Relaxed structures: amorphous SiO2/HfO2 with an oxide layer of 75% La and 25% Cs

Each slab has the added oxide between SiO2 below and HfO2 above. Learned potentials melted, quenched and relaxed it. DFT then relaxed only its middle, for up to 12 steps.

A slab (Cs2Hf24La6O106Si24), relaxed in r2SCAN:
162
Lattice="10.5 0 0 0 10.5 0 0 0 30" pbc="T T F"
O 7.487 4.775 5.249
O 4.785 4.361 5.359
O 6.222 2.207 5.521
O 2.153 3.563 5.718
O 9.976 4.324 5.683
O 9.567 6.902 5.714
Si 6.265 3.812 5.808
O 1.538 8.068 5.934
O 0.274 1.742 6.008
Si 8.825 5.439 6.012
O 9.984 9.557 6.103
O 6.051 10.086 6.081
O 8.296 1.01 6.175
Si 3.409 4.463 6.241
Si 0.625 3.317 6.253
O 2.889 5.972 6.263
O 4.306 8.141 6.338
Si 6.728 1.001 6.505
Si 10.488 8.053 6.452
Si 9.77 0.587 6.596
Si 2.859 7.511 6.703
Si 5.507 8.925 7.085
O 6.395 3.799 7.428
O 8.242 5.737 7.499
O 6.797 7.999 7.522
O 0.604 3.731 7.807
O 3.838 4.085 7.775
O 6.477 1.127 8.133
O 0.049 7.833 8.104
O 9.853 0.628 8.203
Si 7.15 6.618 8.316
O 2.609 7.785 8.287
Si 5.287 4.387 8.437
O 4.895 9.647 8.403
O 5.663 5.964 8.504
Si 1.264 8.216 9.084
Si 5.498 0.451 9.236
O 1.404 9.799 9.292
Si 0.466 0.595 9.374
O 1.477 1.874 9.366
Si 0.878 3.442 9.375
O 4.208 1.123 9.824
O 7.713 6.799 9.795
O 5.306 3.853 9.929
O 1.95 4.351 10.097
O 10.037 3.253 10.289
O 6.558 0.274 10.509
O 1.07 7.586 10.57
O 10.138 0.616 10.749
La 3.555 2.917 10.915
Cs 4.218 7.618 11.098
Si 7.889 6.585 11.366
Si 9.889 2.091 11.454
O 8.285 2.133 11.74
O 9.459 6.332 11.656
Si 7.067 1.09 11.815
Si 0.2 7.351 11.935
O 7.455 8.028 11.996
O 6.927 5.495 12.079
O 9.939 8.789 12.432
O 5.844 1.889 12.501
O 0.429 2.164 12.669
O 7.606 10.434 12.846
Si 8.373 9.013 12.899
O 1.031 6.882 13.2
O 3.568 2.575 13.429
O 3.972 9.763 13.44
Si 6.346 5.534 13.621
Si 5.135 2.54 13.838
La 2.256 0.526 13.883
O 5.331 6.735 13.876
O 5.703 4.076 14.01
O 8.254 8.629 14.449
Cs 0.763 4.122 14.603
O 7.686 5.743 14.581
La 5.668 9.072 14.618
O 5.433 1.599 15.125
La 10.384 7.879 15.085
O 1.337 9.463 15.232
Si 7.598 6.152 16.157
O 10.046 0.655 16.254
O 2.796 0.666 16.398
O 6.409 7.225 16.443
O 3.661 3.257 16.688
O 9.036 6.616 16.704
O 9.414 3.27 16.868
O 7.08 4.825 16.946
O 5.364 9.876 16.924
Hf 4.506 1.472 16.959
La 4.705 5.034 17.224
Hf 1.166 10.267 17.162
O 0.223 8.515 17.341
Si 9.72 1.771 17.353
O 5.912 2.832 18.081
Hf 6.11 8.491 18.123
O 0.596 1.593 18.24
O 8.008 9.154 18.235
Hf 7.951 3.588 18.289
O 8.469 1.583 18.426
O 4.564 7.111 18.571
Hf 9.338 7.692 18.567
O 4.16 1.23 19.07
O 7.594 6.723 19.111
O 0.72 6.846 19.329
O 1.508 10.006 19.354
O 9.288 4.549 19.533
O 4.231 4.662 19.665
Hf 5.138 2.869 19.934
O 5.799 9.373 19.905
O 1.321 3.436 20.213
O 6.937 3.779 20.184
Hf 0.969 1.501 20.25
O 9.75 8.839 20.274
La 7.976 10.464 20.309
Hf 4.197 6.6 20.433
Hf 0.599 5.175 20.607
Hf 1.198 8.383 20.558
Hf 7.768 5.552 20.709
O 3.284 8.583 20.667
Hf 4.229 10.387 20.667
O 9.736 1.292 21.149
O 5.807 1.309 21.154
O 2.275 6.363 21.195
O 6.004 6.473 21.236
O 2.668 1.153 21.255
O 9.533 6.336 21.299
O 0.788 5.122 22.848
O 4.291 5.119 22.847
O 7.786 5.12 22.846
O 4.286 10.37 22.846
O 7.787 10.369 22.849
O 0.793 10.371 22.852
O 0.788 2.399 23.044
O 4.286 2.398 23.045
O 7.788 2.396 23.043
O 0.789 7.65 23.043
O 4.289 7.647 23.041
O 7.789 7.649 23.043
Hf 2.537 1.284 23.334
Hf 6.036 1.285 23.331
Hf 9.538 1.286 23.334
Hf 2.538 6.535 23.329
Hf 6.037 6.535 23.329
Hf 9.538 6.537 23.33
Hf 0.788 3.872 24.433
Hf 4.288 3.872 24.434
Hf 7.787 3.873 24.431
Hf 0.79 9.121 24.435
Hf 4.289 9.122 24.431
Hf 7.789 9.122 24.434
O 2.539 5.167 24.805
O 6.038 5.169 24.807
O 9.535 5.169 24.804
O 2.541 10.417 24.811
O 6.035 10.418 24.805
O 9.537 10.418 24.809
O 2.536 2.725 24.86
O 6.038 2.727 24.855
O 9.537 2.727 24.858
O 2.54 7.974 24.856
O 6.039 7.976 24.855
O 9.539 7.976 24.857

A slab (Cs2Hf24La6O106Si24), relaxed in r2SCAN:
162
Lattice="10.5 0 0 0 10.5 0 0 0 30" pbc="T T F"
O 8.751 1.072 5.356
O 0.899 1.515 5.473
O 9.747 3.645 5.563
O 7.981 8.925 5.633
O 6.188 0.344 5.833
O 9.071 6.394 5.84
O 3.649 1.097 5.888
Si 9.928 2.061 5.943
Si 7.746 10.481 6.073
O 7.373 4.471 6.212
Si 8.949 4.845 6.345
Si 2.13 1.106 6.471
Si 8.864 7.868 6.515
O 10.311 8.581 6.594
Si 5.07 1.144 6.686
O 5.533 2.681 6.852
O 1.906 10.106 7.048
Si 6.373 3.944 7.363
O 9.815 1.931 7.572
O 2.064 2.247 7.604
O 8.029 0.079 7.679
O 5.334 5.141 7.704
Si 0.784 9.171 7.731
O 9.45 4.824 7.902
O 8.181 7.773 8
O 4.922 0.519 8.186
O 1.421 7.861 8.416
Si 9.256 0.728 8.511
O 7.304 3.575 8.656
O 10.433 10.126 8.743
O 3.167 4.187 8.853
Si 4.35 5.271 8.972
Si 2.384 2.801 9.068
O 3.718 6.763 9.052
Si 8.443 4.617 9.175
O 7.558 5.935 9.601
Si 7.925 7.526 9.566
Si 4.803 1.006 9.702
O 0.97 2.881 9.735
Si 2.428 7.597 9.681
O 3.335 1.695 9.904
O 9.137 1.417 9.974
O 6.092 1.906 10.071
O 9.366 4.015 10.345
O 6.901 8.646 10.279
O 2.582 9.074 10.312
O 4.983 4.707 10.379
O 9.285 7.521 10.462
Si 10.14 2.587 10.587
O 4.869 10.279 10.807
O 1.817 6.641 10.876
Si 6.26 9.643 11.442
Si 6.657 2.103 11.602
Si 4.483 4.199 11.882
O 7.032 0.517 11.963
O 0.298 2.105 11.984
O 2.984 3.519 12.011
Si 9.133 7.049 12.014
La 2.37 10.411 12.049
O 7.985 2.915 12.078
O 5.418 2.858 12.313
O 8.465 5.61 12.274
Si 1.581 6.884 12.476
O 8.142 8.15 12.618
O 4.647 5.456 12.802
O 0.021 7.268 12.757
O 5.822 8.96 12.878
O 2.408 8.21 12.986
Si 8.464 4.19 13.071
Hf 1.526 3.33 13.349
O 1.828 5.6 13.428
O 10.016 3.987 13.595
Si 7.021 8.195 13.775
O 1.892 1.417 14.003
O 7.503 4.113 14.317
Cs 9.056 1.175 14.383
La 4.014 6.87 14.414
O 6.419 6.888 14.383
O 7.807 9.156 14.859
O 1.768 3.707 15.435
O 4.427 4.902 15.68
La 10.443 5.374 15.765
O 8.661 6.86 15.904
Si 8.759 8.468 16.049
Cs 5.41 0.526 16.082
O 10.348 8.906 16.124
La 6.769 5.189 16.165
O 4.95 8.084 16.343
O 2.071 6.697 16.385
La 1.507 1.586 16.632
O 8.916 3.804 16.677
Hf 2.944 4.766 16.938
O 2.426 10.072 17.122
O 8.025 9.01 17.368
Hf 1.417 8.367 17.465
O 3.216 2.845 17.908
O 0.958 4.765 17.891
O 7.147 1.409 18.217
O 10.202 1.636 18.238
O 4.168 5.782 18.196
Hf 5.126 7.785 18.182
Hf 8.486 2.951 18.397
O 6.786 4.114 18.426
O 10.342 7.107 18.406
O 6.946 6.8 18.453
O 3.137 7.965 18.828
Hf 8.649 8.002 18.998
O 5.505 9.567 19.12
O 0.801 9.537 19.186
O 8.998 4.424 19.724
Hf 0.263 5.417 19.671
Hf 6.822 0.47 19.866
Hf 10.285 0.567 19.929
Hf 3.496 2.948 19.91
O 8.562 9.739 19.947
La 3.158 9.983 19.928
Hf 6.806 5.371 19.958
O 2.097 4.369 20.103
Hf 3.386 6.045 20.064
O 4.832 4.337 20.277
O 1.728 1.488 20.404
O 4.96 1.482 20.409
O 8.548 1.718 20.45
O 1.553 6.828 20.537
O 8.45 6.772 20.53
O 5.198 6.909 20.476
O 3.35 0.344 22.124
O 6.854 0.343 22.125
O 10.349 0.349 22.126
O 3.349 5.592 22.129
O 6.85 5.593 22.127
O 10.357 5.6 22.131
O 3.352 2.87 22.321
O 6.853 2.87 22.32
O 10.352 2.877 22.317
O 3.352 8.119 22.323
O 6.853 8.12 22.321
O 10.354 8.125 22.32
Hf 1.6 1.759 22.607
Hf 5.101 1.757 22.608
Hf 8.604 1.757 22.61
Hf 1.602 7.007 22.615
Hf 5.102 7.006 22.612
Hf 8.604 7.008 22.611
Hf 3.351 4.341 23.712
Hf 6.853 4.341 23.71
Hf 10.353 4.343 23.712
Hf 3.353 9.593 23.709
Hf 6.854 9.592 23.71
Hf 10.353 9.595 23.71
O 1.6 0.387 24.079
O 5.102 0.385 24.081
O 8.6 0.386 24.085
O 1.6 3.193 24.136
O 5.102 3.193 24.135
O 8.604 3.194 24.138
O 1.602 5.636 24.091
O 5.1 5.634 24.084
O 8.599 5.635 24.082
O 1.602 8.447 24.139
O 5.103 8.444 24.135
O 8.604 8.444 24.138

A slab (Cs2Hf24La6O106Si24), relaxed in r2SCAN:
162
Lattice="10.5 0 0 0 10.5 0 0 0 31" pbc="T T F"
O 8.5 3.417 5.402
O 6.526 1.433 5.92
Si 7.221 2.867 6.321
O 3.839 0.305 6.49
O 5.876 3.805 6.534
Si 9.366 3.855 6.791
Si 5.399 0.698 6.886
O 9.153 5.465 6.943
O 0.466 3.497 7.011
O 6.089 9.77 7.154
O 1.533 9.385 7.341
Si 2.679 0.043 7.637
O 3.312 3.668 7.634
O 8.234 2.994 7.673
O 7.688 7.738 7.732
Si 4.943 3.433 7.845
O 1.906 1.447 7.869
Si 1.785 3.06 7.936
O 5.182 1.82 8.076
Si 8.811 6.591 8.064
O 10.291 7.312 8.256
Si 6.584 8.789 8.321
Si 1.046 8.331 8.52
O 5.242 8.067 8.944
O 5.672 4.279 9.024
O 2.461 7.602 8.963
O 3.459 9.999 8.983
O 8.081 5.749 9.262
O 1.367 3.552 9.432
O 7.314 9.8 9.37
Si 3.756 8.474 9.515
O 0.505 9.265 9.734
Si 6.787 5.006 9.986
O 7.315 3.696 10.839
O 6.091 6.205 10.907
Si 1.553 3.773 11.022
Si 7.578 9.851 10.968
O 4.016 8.105 11.059
O 5.217 2.029 11.25
Si 0.093 9.091 11.29
O 7.556 0.932 11.431
O 3.121 3.567 11.431
O 1.078 5.249 11.419
O 8.959 9.097 11.368
Si 6.763 2.363 11.623
Si 5.471 7.574 11.618
O 6.473 8.86 11.64
O 0.707 2.613 11.815
O 0.77 7.793 11.966
O 2.811 1.05 12.05
Si 3.856 2.275 12.093
O 0.481 10.432 12.065
Si 1.257 1.246 12.55
Si 1.144 6.321 12.676
O 6.795 2.854 13.189
O 2.742 6.269 13.161
O 5.184 7.274 13.173
O 4.242 2.537 13.649
O 5.078 4.888 13.844
O 0.16 6.001 13.845
Si 4.167 6.231 13.896
O 1.104 1.357 14.129
Si 5.547 3.363 14.134
Cs 8.365 7.628 14.352
Cs 9.626 3.503 14.682
O 4.372 0.094 14.826
O 3.978 6.596 15.485
O 6.072 3.249 15.649
La 2.299 0.214 15.722
O 5.699 8.529 15.738
Si 5.366 10.112 15.965
O 6.673 0.489 16.302
Si 5.043 7.293 16.542
O 6.309 6.325 16.819
O 9.181 8.455 17.135
O 2.563 1.828 17.204
Hf 6.385 4.392 17.243
O 8.403 4.907 17.337
O 4.423 10.144 17.338
O 0.709 10.047 17.581
O 1.128 7.373 17.745
O 4.492 4.348 17.777
O 4.202 7.523 17.917
Si 0.109 8.575 17.939
La 8.112 0.043 17.968
O 9.371 1.975 18.058
La 2.468 5.575 18.16
La 4.597 1.939 18.27
O 0.836 3.888 18.394
O 6.572 8.729 18.355
Hf 9.381 3.863 18.724
La 7.967 7.022 18.723
La 1.051 1.521 18.924
O 6.92 3.466 19.028
Hf 4.761 9.126 19.146
O 9.945 8.626 19.489
O 3.317 0.286 19.573
O 6.08 0.423 19.596
O 9.619 5.673 19.718
O 4.483 2.932 20.411
O 6.33 5.786 20.412
O 2.85 5.481 20.549
O 3.202 8.545 20.637
O 9.928 0.514 20.675
O 9.72 3.321 20.773
O 6.092 8.667 20.926
Hf 6.263 3.82 20.995
O 2.034 1.925 21.305
Hf 2.808 0.058 21.464
Hf 6.428 0.122 21.503
Hf 9.909 8.877 21.495
O 7.352 2.023 21.55
Hf 2.959 3.704 21.645
Hf 9.831 5.539 21.633
O 8.528 7.335 21.625
Hf 2.741 7.054 21.817
O 0.643 7.207 21.758
Hf 9.314 1.838 21.933
Hf 6.433 6.982 22.006
O 4.601 0.028 22.29
O 4.725 4.387 22.334
O 1.125 4.621 22.3
O 7.965 4.786 22.264
O 1.123 9.802 22.264
O 8.228 10.049 22.27
O 4.558 6.993 22.516
O 2.85 3.232 23.882
O 6.347 3.235 23.885
O 9.853 3.239 23.881
O 2.852 8.483 23.873
O 6.351 8.487 23.878
O 9.851 8.489 23.881
O 2.853 0.51 24.076
O 6.353 0.514 24.07
O 9.853 0.515 24.068
O 2.851 5.757 24.069
O 6.353 5.762 24.072
O 9.85 5.766 24.079
Hf 1.098 4.647 24.364
Hf 4.601 4.643 24.363
Hf 8.102 4.649 24.366
Hf 1.102 9.897 24.36
Hf 4.603 9.897 24.36
Hf 8.103 9.898 24.36
Hf 2.852 1.98 25.466
Hf 6.353 1.98 25.466
Hf 9.853 1.982 25.462
Hf 2.853 7.231 25.457
Hf 6.352 7.233 25.461
Hf 9.852 7.236 25.466
O 1.098 3.274 25.838
O 4.597 3.276 25.842
O 8.104 3.274 25.836
O 1.104 8.526 25.832
O 4.601 8.525 25.831
O 8.101 8.528 25.834
O 1.1 0.832 25.889
O 4.605 0.834 25.887
O 8.103 0.832 25.888
O 1.104 6.085 25.89
O 4.602 6.084 25.883
O 8.1 6.086 25.894

A slab (Cs2Hf24La6O106Si24), relaxed in r2SCAN:
162
Lattice="10.5 0 0 0 10.5 0 0 0 30" pbc="T T F"
O 1.021 2.878 5.441
O 8.848 3.365 5.421
O 9.662 0.844 5.572
O 3.728 3.622 5.606
O 1.872 5.429 5.628
O 8.934 8.699 5.568
O 8.555 5.945 5.651
O 5.6 1.878 5.909
O 6.349 4.383 5.903
Si 10.038 2.383 5.961
Si 2.183 3.877 6.036
Si 7.954 4.515 6.167
O 3.03 7.819 6.255
Si 8.817 10.15 6.303
Si 5.149 3.364 6.355
Si 9.135 7.288 6.37
O 4.617 9.996 6.423
O 7.244 10.468 6.42
O 0.26 7.228 6.548
Si 1.817 6.752 6.583
Si 5.798 0.552 6.8
Si 4.233 8.568 7.09
O 5.679 7.827 7.285
O 10.024 2.492 7.589
O 2.139 3.711 7.657
O 8.223 7.359 7.729
O 8.171 4.303 7.782
O 9.385 9.998 7.804
O 4.959 3.397 7.982
O 2.187 6.271 8.094
O 5.723 0.973 8.382
Si 9.48 3.697 8.531
Si 6.803 7.678 8.454
O 3.091 0.877 8.603
O 0.044 4.913 8.633
O 3.749 8.803 8.604
O 1.15 9.013 8.602
Si 1.66 4.864 8.69
Si 4.443 1.936 8.802
Si 10.202 9.527 9.086
Si 2.599 9.834 9.088
O 6.676 6.287 9.325
O 6.961 8.86 9.564
O 8.903 3.005 9.828
O 9.485 8.341 9.967
O 10.241 0.264 10.211
O 2.169 4.626 10.17
O 4.378 2.301 10.366
O 2.621 9.716 10.699
Si 8.076 8.63 10.753
Si 6.859 5.935 10.887
Si 8.069 3.018 11.184
O 6.706 2.179 11.287
O 5.106 10.472 11.34
O 7.696 4.613 11.438
O 5.349 5.748 11.379
Si 5.234 1.584 11.556
O 7.641 7.252 11.571
O 8.338 9.897 11.732
Si 9.626 0.494 11.755
Si 1.897 4.617 11.785
Si 3.814 9.59 11.801
O 4.256 8.062 12.021
O 9.07 2.076 12.084
O 0.392 4.787 12.283
O 2.449 3.26 12.435
O 2.928 5.822 12.369
Si 4.414 6.512 12.471
Cs 0.772 7.847 12.896
O 0.11 0.329 12.972
O 4.759 1.835 13.09
O 3.179 10.187 13.148
La 0.623 2.748 13.877
O 5.088 6.18 13.875
Si 3.837 0.813 14.156
La 3.919 4.031 14.273
La 8.018 5.974 14.55
O 2.704 1.775 14.758
O 1.831 4.547 15.045
O 4.811 0.111 15.165
O 10.066 6.651 15.388
O 9.962 3.652 15.843
O 7.107 4.474 15.8
O 6.933 7.107 16.084
Cs 0.25 9.981 16.199
O 4.556 4.01 16.376
Hf 0.527 5.268 16.363
La 5.889 9.179 16.611
O 4.227 7.041 16.799
Hf 5.655 5.615 16.884
O 7.724 0.037 17.006
La 8.373 3.268 17.643
O 1.89 5.5 17.865
La 3.239 3.229 18.168
O 9.754 5.349 18.291
O 1.865 1.321 18.41
O 4.533 1.238 18.538
O 9.749 1.418 18.458
O 6.999 5.263 18.518
O 1.922 8.718 18.456
O 4.457 5.31 18.644
Hf 3.163 6.998 18.608
O 7.1 8.453 18.607
O 9.611 8.607 18.663
O 4.469 8.8 18.657
Hf 8.326 10.459 18.885
Hf 8.386 6.914 19.011
O 7.259 1.966 19.115
Hf 3.062 10.344 19.082
O 1.669 3.467 19.935
Hf 0.482 1.654 20.03
Hf 0.483 5.061 20.055
O 1.652 6.804 20.145
Hf 0.55 8.612 20.111
Hf 5.691 1.497 20.156
Hf 5.69 5.29 20.201
Hf 5.803 8.604 20.202
O 6.894 10.3 20.352
O 4.852 3.383 20.491
O 4.402 6.907 20.547
O 6.993 6.86 20.521
O 1.661 10.351 20.497
O 9.711 3.419 20.556
O 9.643 6.828 20.586
O 9.672 10.393 20.591
O 4.384 10.335 20.691
O 0.344 1.622 22.256
O 5.597 1.625 22.275
O 0.344 5.117 22.259
O 5.595 5.123 22.274
O 0.345 8.622 22.257
O 5.597 8.619 22.273
O 8.316 8.618 22.45
O 3.069 1.621 22.462
O 8.316 1.618 22.459
O 3.07 5.117 22.465
O 8.315 5.119 22.453
O 3.071 8.622 22.464
Hf 9.433 3.369 22.737
Hf 9.435 6.868 22.737
Hf 9.433 10.368 22.736
Hf 4.187 3.369 22.76
Hf 4.188 6.87 22.758
Hf 4.185 10.371 22.757
Hf 1.592 1.618 23.845
Hf 1.596 5.116 23.847
Hf 1.596 8.619 23.845
Hf 6.851 1.617 23.857
Hf 6.852 5.118 23.854
Hf 6.853 8.616 23.852
O 0.302 3.368 24.212
O 5.557 3.373 24.234
O 0.303 6.87 24.212
O 5.556 6.87 24.233
O 0.3 10.374 24.211
O 5.556 10.371 24.229
O 2.744 3.366 24.282
O 8 3.369 24.27
O 2.742 6.869 24.274
O 8.001 6.869 24.268
O 2.741 10.369 24.278
O 7.999 10.363 24.27

A slab (Cs2Hf24La6O106Si24), relaxed in r2SCAN:
162
Lattice="10.5 0 0 0 10.5 0 0 0 30" pbc="T T F"
O 0.058 4.29 5.293
O 0.013 8.662 5.285
O 9.067 2.102 5.402
O 8.322 10.027 5.364
O 1.52 6.485 5.536
O 8.272 7.332 5.559
O 2.578 8.879 5.625
O 6.614 1.457 5.683
O 2.605 4.09 5.658
O 8.034 4.657 5.755
Si 9.034 8.709 5.935
Si 8.101 0.973 6.038
Si 9.26 3.594 5.962
Si 1.323 4.971 6.033
Si 1.286 8.006 6.013
O 4.821 10.1 6.048
O 4.25 2.17 6.142
O 4.728 7.453 6.179
Si 5.319 1.043 6.538
O 4.949 4.838 6.481
Si 3.943 8.838 6.475
Si 3.852 3.66 6.571
Si 8.076 6.075 6.562
Si 5.199 6.271 7.185
O 6.773 6.34 7.446
O 9.481 3.463 7.579
O 9.29 6.03 7.644
O 1.049 8.034 7.626
O 9.126 8.83 7.559
O 8.233 0.871 7.661
O 1.112 4.947 7.661
O 5.707 0.946 8.129
O 3.523 3.583 8.131
O 3.565 8.89 8.054
Si 10.117 4.784 8.283
O 4.507 6.543 8.633
Si 10.39 8.672 8.562
Si 7.152 0.854 8.88
O 1.491 1.993 8.907
Si 3.477 7.717 9.225
O 0.273 10.145 9.161
Si 2.858 2.763 9.355
O 2.12 6.864 9.633
O 7.313 2.213 9.784
O 10.395 5.111 9.835
O 10.181 7.72 9.843
Si 0.615 1.046 9.889
O 7.549 10.148 9.908
O 3.717 1.574 10.132
Si 0.678 6.502 10.281
O 9.829 1.892 10.363
O 2.501 3.852 10.491
O 4.094 8.265 10.561
Si 8.397 2.306 10.999
O 1.512 0.783 11.241
La 5.449 6.713 11.526
Si 3.09 1.114 11.587
Si 7.375 10.189 11.566
O 8.355 3.745 11.684
O 5.774 10.35 11.677
O 0.749 6.467 11.885
O 8.038 1.137 12.101
Si 2.995 3.957 12.05
O 4.14 5.037 12.146
O 3.355 2.423 12.522
O 7.922 9.027 12.486
O 3.464 10.401 12.604
O 7.349 6.023 12.674
O 1.666 4.222 12.943
Si 8.165 4.691 13.034
Si 4.976 9.887 13.023
Si 0.725 5.503 13.208
O 5.058 8.281 13.267
Cs 0.472 9.208 13.305
O 9.712 4.985 13.527
O 7.377 3.764 14.126
O 5.652 0.112 14.295
O 1.238 6.323 14.47
La 7.067 8.049 14.697
La 7.487 1.513 15.01
O 4.568 4.489 15.116
O 7.897 6.031 15.358
Cs 2.809 1.836 15.49
O 9.194 8.392 15.67
O 9.578 0.794 15.792
Hf 6.363 4.76 15.753
La 3.045 5.773 16.228
La 10.033 6.171 16.22
O 5.648 6.766 16.414
O 6.656 3.038 16.675
O 1.115 4.168 16.697
O 7.238 10.189 16.66
O 1.547 7.331 16.975
Hf 9.232 9.819 16.984
O 4.92 1.634 18.244
O 4.877 5.022 18.281
O 7.446 5.123 18.263
Hf 6.156 6.784 18.361
O 10.281 8.647 18.388
Hf 6.416 0.257 18.488
O 5.615 8.839 18.523
Hf 0.835 3.967 18.636
O 2.342 5.506 18.614
O 10.246 5.74 18.593
Hf 6.249 3.461 18.793
O 0.826 1.884 18.87
O 7.545 1.942 18.965
Hf 1.344 7.407 18.952
O 8.443 10.259 18.987
O 2.738 8.907 19.097
O 7.879 7.354 19.403
O 9.555 3.572 19.666
Hf 9.449 1.537 19.882
La 3.335 1.587 19.869
O 4.956 6.871 20.006
Hf 3.662 5.242 20.096
Hf 8.735 5.489 20.055
Hf 4.339 8.773 20.168
Hf 9.228 8.768 20.198
O 4.686 3.388 20.315
O 5.466 0.088 20.386
O 2.041 3.742 20.481
O 7.063 4.162 20.637
O 0.059 10.29 20.637
O 10.335 7.191 20.652
O 2.375 6.754 20.904
O 8.018 1.22 21.524
O 10.469 1.895 21.749
O 3.077 9.832 21.657
O 10.125 5.012 21.848
O 7.915 6.144 21.93
O 4.499 5.358 22.046
O 8.088 8.975 21.985
O 5.403 8.732 22.127
Hf 1.292 0.182 22.327
Hf 1.006 3.527 22.292
Hf 5.99 3.84 22.312
Hf 6.432 0.078 22.395
O 5.296 1.918 22.467
Hf 0.898 6.789 22.549
O 0.44 8.758 22.663
O 2.319 2.078 22.819
Hf 6.57 7.261 23.074
Hf 8.99 1.763 23.237
O 1.934 4.984 23.298
O 7.623 3.258 23.359
Hf 8.779 5.071 23.454
Hf 3.778 8.898 23.53
Hf 9.163 9.042 23.696
O 10.311 0.314 23.848
O 6.5 5.334 23.761
O 2.482 7.311 23.756
O 7.812 0.22 23.903
Hf 3.905 1.668 23.9
O 10.086 3.451 23.88
Hf 3.788 5.571 23.861
O 9.862 6.731 23.94
O 5.096 10.479 24.02
O 2.583 10.46 24.06
O 4.867 7.284 24.294
O 4.236 3.619 24.375
O 7.629 8.02 24.467

A slab (Cs2Hf24La6O106Si24), relaxed in r2SCAN:
162
Lattice="10.5 0 0 0 10.5 0 0 0 30" pbc="T T F"
O 4.976 3.59 5.381
O 7.311 4.863 5.433
O 5.118 6.359 5.441
O 6.064 8.851 5.493
O 5.819 0.955 5.582
O 8.28 0.032 5.714
O 8.697 2.614 5.687
O 0.345 1.408 5.76
O 3.318 1.573 5.859
Si 5.746 4.946 5.897
Si 4.845 2.131 6.133
O 3.46 8.271 6.096
Si 6.719 10.214 6.118
Si 8.514 4.124 6.245
O 9.864 5.05 6.19
Si 5.002 7.804 6.171
Si 9.296 1.217 6.263
Si 1.825 1.175 6.437
O 1.703 10.051 6.443
O 1.164 7.209 6.648
Si 2.095 8.552 6.923
Si 0.31 5.913 7.222
O 5.679 4.941 7.53
O 5.481 2.404 7.643
O 1.847 2.175 7.725
O 7.958 3.794 7.741
O 5.318 7.782 7.771
O 6.62 9.999 7.755
O 9.252 0.925 7.893
O 1.253 4.799 7.955
Si 6.4 3.652 8.214
O 9.771 6.56 8.248
O 2.117 8.838 8.521
Si 1.799 3.466 8.704
Si 5.643 9.071 8.704
O 8.858 8.914 8.922
O 4.357 10.012 9.022
Si 8.848 0.031 9.195
O 3.267 3.918 9.302
Si 9.5 7.491 9.542
Si 2.883 9.706 9.701
O 6.522 3.616 9.813
O 7.494 0.491 10.049
O 0.963 2.895 9.951
O 6.115 8.434 10.115
O 10.011 0.429 10.263
O 2.436 0.661 10.368
O 8.495 6.572 10.403
O 1.971 5.771 10.476
O 0.286 7.747 10.537
Si 3.078 4.583 10.793
O 2.744 8.547 10.815
Si 1.793 2.01 11.068
O 8.895 2.803 11.071
Si 1.739 7.281 11.117
Si 7.377 3.41 11.168
Si 9.689 1.417 11.515
O 4.208 5.364 11.643
Si 7.134 0.671 11.655
O 2.775 3.189 11.672
Si 6.023 8.442 11.75
O 6.55 2.189 11.947
O 7.376 4.798 11.999
Si 8.196 6.26 11.982
O 6.131 10.029 12.125
O 0.631 1.713 12.175
O 7.218 7.539 12.347
O 8.586 0.623 12.44
O 4.694 7.861 12.409
O 2.238 6.926 12.647
Si 3.843 6.545 12.8
O 9.365 6.297 13.028
O 0.63 9.542 13.944
O 4.199 5.895 14.185
La 5.165 3.649 14.298
La 9.174 8.484 14.315
Cs 0.779 4.555 14.694
O 7.051 9.371 14.814
O 3.322 2.984 15.011
O 3.659 9.991 15.426
Hf 1.602 9.39 15.642
Hf 5.493 9.353 15.978
O 10.273 8.451 16.207
O 5.584 4.103 16.329
O 2.273 7.622 16.354
Cs 8.793 0.982 16.464
La 3.696 5.913 16.644
O 1.321 0.51 16.807
La 3.485 1.563 16.845
O 5.541 7.634 16.971
O 5.832 0.386 17.09
O 1.836 4.978 17.667
La 0.651 7.523 18.314
O 7.436 1.997 18.773
O 2.167 2.243 18.761
O 10.12 2.291 18.823
La 6.22 4.016 18.783
O 9.98 5.451 18.796
O 4.573 5.886 18.804
O 2.038 9.38 18.799
O 9.905 9.657 18.757
O 4.744 2.088 18.868
Hf 5.856 7.612 19.012
O 4.673 9.361 18.979
Hf 0.926 0.535 19.094
Hf 0.863 3.919 19.091
O 7.228 9.094 19.227
Hf 6.123 0.468 19.297
O 7.303 6.276 19.335
O 2.323 7.318 20.289
Hf 8.74 2.237 20.394
Hf 8.862 5.634 20.441
Hf 3.292 9.211 20.402
Hf 8.85 9.434 20.42
Hf 3.502 2.277 20.455
O 7.705 3.954 20.547
O 2.328 4.137 20.462
Hf 3.534 5.754 20.538
O 2.324 0.548 20.652
O 7.594 0.548 20.779
O 9.712 7.552 20.763
O 4.865 0.592 20.932
O 10.168 0.553 20.878
O 4.826 3.998 20.885
O 10.201 3.98 20.911
O 4.899 7.508 20.886
O 3.705 2.276 22.568
O 8.956 2.272 22.567
O 3.707 5.769 22.563
O 8.954 5.774 22.563
O 3.704 9.286 22.56
O 8.953 9.284 22.559
O 0.98 2.275 22.767
O 6.23 2.271 22.757
O 0.977 5.771 22.76
O 6.228 5.767 22.764
O 0.978 9.276 22.757
O 6.227 9.271 22.76
Hf 5.111 0.522 23.049
Hf 10.365 7.524 23.047
Hf 10.361 0.524 23.052
Hf 5.112 4.018 23.054
Hf 10.364 4.021 23.055
Hf 5.117 7.52 23.05
Hf 7.695 2.269 24.15
Hf 2.45 5.771 24.146
Hf 7.7 5.768 24.148
Hf 2.449 9.276 24.144
Hf 7.7 9.273 24.146
Hf 2.448 2.273 24.154
O 3.738 0.524 24.523
O 8.987 0.521 24.524
O 3.74 4.023 24.526
O 8.987 4.023 24.523
O 3.741 7.525 24.516
O 8.992 7.525 24.516
O 1.296 0.521 24.578
O 6.544 0.522 24.575
O 1.299 4.025 24.581
O 6.547 4.017 24.579
O 1.302 7.524 24.569
O 6.553 7.519 24.575
